Relaxed structures: CN

In CN, one N atom in 16 was replaced by Be, F or Al. All runs used one cell of 32 atoms, in which the atoms and the lattice relaxed.

Be substituting for N in CN (Pnnm), 1 in 16, spin-polarized, relaxed in HSE06:
32
Lattice="-3.8675 0.0421 -4.77 3.8675 -0.0421 -4.77 3.9226 -5.3855 0" pbc="T T T"
C 1.742 -1.91 -8.368
C 2.191 -3.46 -8.347
C 4.135 -4.63 -7.162
N 2.958 -3.744 -7.175
N 1.004 -1.678 -7.209
C -0.162 -0.787 -7.176
C 1.751 -1.97 -6.059
N 1.048 -4.383 -5.961
N 4.876 -4.362 -5.95
C 2.192 -3.439 -5.994
N 2.901 -1.055 -5.964
N -0.909 -1.037 -5.963
C 0.284 -4.6 -4.77
C 4.076 -4.522 -4.77
N -0.842 -3.573 -4.77
N 2.95 -3.592 -4.77
Be 0.701 -1.917 -4.77
N 4.88 -1.684 -4.77
C 3.639 -0.823 -4.77
C -0.374 -0.55 -4.77
N 1.048 -4.383 -3.58
N 4.876 -4.362 -3.59
N 2.901 -1.055 -3.577
N -0.909 -1.037 -3.577
C 2.192 -3.439 -3.546
C 1.751 -1.97 -3.481
C 4.135 -4.63 -2.378
N 2.958 -3.744 -2.366
C -0.162 -0.787 -2.364
N 1.004 -1.678 -2.331
C 2.191 -3.46 -1.193
C 1.742 -1.91 -1.172

Be substituting for N in CN (Pnnm), 1 in 16, spin-polarized, relaxed in PBEsol:
32
Lattice="-3.8783 0.0444 -4.7806 3.8783 -0.0444 -4.7806 3.9366 -5.4044 0" pbc="T T T"
C 2.204 -3.47 -8.363
C 1.743 -1.91 -8.386
C 4.154 -4.646 -7.178
N 2.975 -3.75 -7.19
N 1 -1.689 -7.22
C -0.171 -0.79 -7.192
C 1.753 -1.978 -6.071
N 1.06 -4.404 -5.973
N 4.9 -4.381 -5.964
C 2.205 -3.449 -6.006
N 2.901 -1.057 -5.975
N -0.925 -1.024 -5.98
C 0.297 -4.618 -4.781
C 4.098 -4.546 -4.781
N -0.831 -3.568 -4.781
N 2.968 -3.603 -4.781
Be 0.685 -1.952 -4.781
N 4.888 -1.697 -4.781
C 3.64 -0.825 -4.781
C -0.357 -0.563 -4.781
N 1.06 -4.404 -3.588
N 4.9 -4.381 -3.597
C 2.205 -3.449 -3.556
N 2.901 -1.057 -3.587
N -0.925 -1.024 -3.581
C 1.753 -1.978 -3.49
C 4.154 -4.646 -2.383
N 2.975 -3.75 -2.371
C -0.171 -0.79 -2.369
N 1 -1.689 -2.341
C 2.204 -3.47 -1.198
C 1.743 -1.91 -1.175

Be substituting for N in CN (Pnnm), 1 in 16, spin-polarized, relaxed in r2SCAN:
32
Lattice="-3.8883 0.0427 -4.7863 3.8883 -0.0427 -4.7863 3.9442 -5.414 0" pbc="T T T"
C 2.207 -3.478 -8.375
C 1.745 -1.919 -8.397
C 4.162 -4.657 -7.187
N 2.978 -3.759 -7.199
N 1.004 -1.694 -7.233
C -0.17 -0.79 -7.201
C 1.754 -1.984 -6.079
N 1.058 -4.412 -5.98
N 4.908 -4.391 -5.971
C 2.209 -3.455 -6.015
N 2.911 -1.057 -5.983
N -0.924 -1.03 -5.986
C 0.294 -4.629 -4.786
C 4.103 -4.552 -4.786
N -0.842 -3.585 -4.786
N 2.971 -3.61 -4.786
Be 0.711 -1.918 -4.786
N 4.903 -1.7 -4.786
C 3.649 -0.825 -4.786
C -0.366 -0.559 -4.786
N 1.058 -4.412 -3.592
N 4.908 -4.391 -3.601
C 2.209 -3.455 -3.558
N 2.911 -1.057 -3.589
N -0.924 -1.03 -3.587
C 1.754 -1.984 -3.493
C 4.162 -4.657 -2.385
N 2.978 -3.759 -2.373
C -0.17 -0.79 -2.371
N 1.004 -1.694 -2.339
C 2.207 -3.478 -1.198
C 1.745 -1.919 -1.176

Al substituting for N in CN (Pnnm), 1 in 16, relaxed in HSE06:
32
Lattice="-3.9 0.0629 -4.793 3.9 -0.0629 -4.793 3.9843 -5.4862 0" pbc="T T T"
C 2.194 -3.536 -8.383
C 1.784 -1.928 -8.413
N 1.053 -1.691 -7.266
C 4.184 -4.724 -7.195
N 2.986 -3.842 -7.218
C -0.129 -0.818 -7.211
C 1.82 -2.021 -6.136
N 1.065 -4.431 -5.984
N 4.897 -4.406 -5.984
C 2.241 -3.484 -6.036
N -0.826 -1.15 -5.978
N 2.957 -1.102 -5.998
C 0.321 -4.703 -4.793
C 4.072 -4.543 -4.793
N -0.872 -3.665 -4.793
N 2.995 -3.562 -4.793
Al 0.488 -2.045 -4.793
N 4.967 -1.696 -4.793
C 3.694 -0.874 -4.793
C -0.364 -0.427 -4.793
N 1.065 -4.431 -3.602
N 4.897 -4.406 -3.602
N -0.826 -1.15 -3.608
N 2.957 -1.102 -3.588
C 2.241 -3.484 -3.55
C 1.82 -2.021 -3.45
C 4.184 -4.724 -2.391
N 2.986 -3.842 -2.368
C -0.129 -0.818 -2.375
N 1.053 -1.691 -2.32
C 2.194 -3.536 -1.203
C 1.784 -1.928 -1.173

Al substituting for N in CN (Pnnm), 1 in 16, relaxed in PBEsol:
32
Lattice="-3.9212 0.0647 -4.8011 3.9212 -0.0647 -4.8011 4.0082 -5.5095 0" pbc="T T T"
C 2.204 -3.556 -8.397
C 1.792 -1.934 -8.428
N 1.061 -1.695 -7.277
C 4.208 -4.741 -7.208
N 3.004 -3.854 -7.231
C -0.128 -0.823 -7.223
C 1.832 -2.024 -6.147
N 1.07 -4.446 -5.993
N 4.923 -4.428 -5.997
C 2.258 -3.492 -6.045
N -0.821 -1.16 -5.986
N 2.973 -1.105 -6.007
C 0.336 -4.729 -4.801
C 4.097 -4.57 -4.801
N -0.888 -3.681 -4.801
N 3.017 -3.568 -4.801
Al 0.488 -2.07 -4.801
N 4.997 -1.706 -4.801
C 3.71 -0.879 -4.801
C -0.379 -0.426 -4.801
N 1.07 -4.446 -3.609
N 4.923 -4.428 -3.605
C 2.258 -3.492 -3.557
N -0.821 -1.16 -3.616
N 2.973 -1.105 -3.595
C 1.832 -2.024 -3.455
C 4.208 -4.741 -2.394
N 3.004 -3.854 -2.371
C -0.128 -0.823 -2.379
N 1.061 -1.695 -2.325
C 2.204 -3.556 -1.205
C 1.792 -1.934 -1.174

Al substituting for N in CN (Pnnm), 1 in 16, relaxed in r2SCAN:
32
Lattice="-3.9202 0.0652 -4.8085 3.9202 -0.0652 -4.8085 4.0076 -5.5241 0" pbc="T T T"
C 2.208 -3.56 -8.409
C 1.786 -1.94 -8.441
N 1.054 -1.706 -7.291
C 4.213 -4.759 -7.22
N 3.009 -3.859 -7.242
C -0.136 -0.822 -7.236
C 1.819 -2.038 -6.153
C 2.262 -3.501 -6.055
N 1.081 -4.472 -6.002
N 4.93 -4.443 -6.006
N -0.83 -1.156 -5.997
N 2.964 -1.105 -6.016
C 0.343 -4.746 -4.808
C 4.099 -4.581 -4.808
N -0.874 -3.676 -4.808
N 3.02 -3.58 -4.808
Al 0.481 -2.058 -4.808
N 4.99 -1.717 -4.808
C 3.702 -0.88 -4.808
C -0.362 -0.426 -4.808
N 1.081 -4.472 -3.615
N 4.93 -4.443 -3.611
C 2.262 -3.501 -3.562
N -0.83 -1.156 -3.62
N 2.964 -1.105 -3.601
C 1.819 -2.038 -3.464
C 4.213 -4.759 -2.397
N 3.009 -3.859 -2.375
C -0.136 -0.822 -2.381
N 1.054 -1.706 -2.326
C 2.208 -3.56 -1.208
C 1.786 -1.94 -1.176
